Relaxed point defects in Pb4Ti3TeO13 (R3m)

Each is one defect in a periodic cell, named by the atoms that it adds and removes. Nearby atoms may have rearranged, and its site needn't be the most stable one. Unless it was free, the lattice is the bulk crystal's, which may come from another functional.

One O vacancy (O51Pb16Te4Ti12), relaxed in r2SCANh:
83
Lattice="-7.2874 -4.2074 5.9884 0 8.4148 5.9884 -14.5748 8.4148 5.9884" pbc="T T T"
Pb -1.87 1.074 2.986
Te -7.28 4.215 3.079
Pb -5.378 1.014 3.173
O -4.927 -1.363 4.094
O -7.303 2.628 4.134
O -8.682 5.037 4.111
O -5.887 4.992 4.125
O -1.373 5 4.07
O -7.278 -1.548 5.589
O -5.942 0.766 5.589
O -10.965 4.742 5.629
O -9.608 7.076 5.62
O -8.68 0.804 5.713
O -12.367 7.099 5.738
O -5.034 7.114 5.729
O -3.635 4.77 5.805
O -2.305 7.074 5.805
Pb -10.747 1.997 5.928
Ti -8.994 -1.086 6.019
Ti -7.2 2.021 6.019
Pb -14.527 8.202 6.05
Pb -7.059 8.283 6.044
Ti -10.923 8.38 6.027
Ti -12.661 5.227 6.059
Ti -5.399 5.229 6.085
Ti -9.055 5.25 6.113
Ti -3.584 8.373 6.085
O -8.752 3.401 6.529
O -5.918 3.39 6.527
O -7.337 5.848 6.46
O -8.626 -0.805 7.971
O -7.259 1.562 7.971
O -12.302 5.503 8.003
O -9.576 5.512 7.987
O -5.152 5.517 7.996
O -10.924 7.873 7.997
O -3.71 8.015 7.996
O -10.911 2.092 8.223
O -7.2 8.365 8.336
O -14.551 8.376 8.364
Pb -10.966 -0.075 8.894
Pb -12.8 3.182 8.902
Pb -9.061 3.223 8.894
Pb -9.132 9.48 8.862
Pb -5.509 3.186 8.975
Te -14.534 12.598 9.016
Te -10.934 6.301 9.068
Pb -12.707 9.487 9.059
Pb -10.926 12.572 9.059
Pb -7.211 6.254 9.162
Pb -16.376 3.128 9.284
Pb -14.541 6.307 9.284
O -10.911 4.706 10.113
O -12.347 7.104 10.1
O -9.571 7.114 10.122
O -14.558 11.031 10.099
O -13.188 13.403 10.099
O -18.254 4.634 10.151
O -16.784 7.18 10.151
O -14.576 6.886 11.609
O -13.233 9.229 11.617
O -15.975 9.264 11.726
Ti -16.285 13.61 11.882
Ti -19.923 7.295 12.039
Ti -16.362 7.374 12.016
Ti -14.501 10.455 12.048
Pb -18.011 10.583 12.038
Ti -12.718 7.32 12.102
O -12.377 5.534 12.449
O -19.637 5.504 12.492
O -16.849 5.52 12.514
O -9.539 5.533 12.516
O -18.229 7.943 12.492
O -10.965 7.983 12.517
O -13.22 11.84 12.541
O -16.038 11.875 12.508
O -14.659 14.263 12.508
O -20.466 7.608 13.945
O -15.924 7.628 13.985
O -13.205 7.641 13.976
O -14.561 10.006 13.992
O -18.173 10.517 14.353
Te -18.124 14.671 14.92
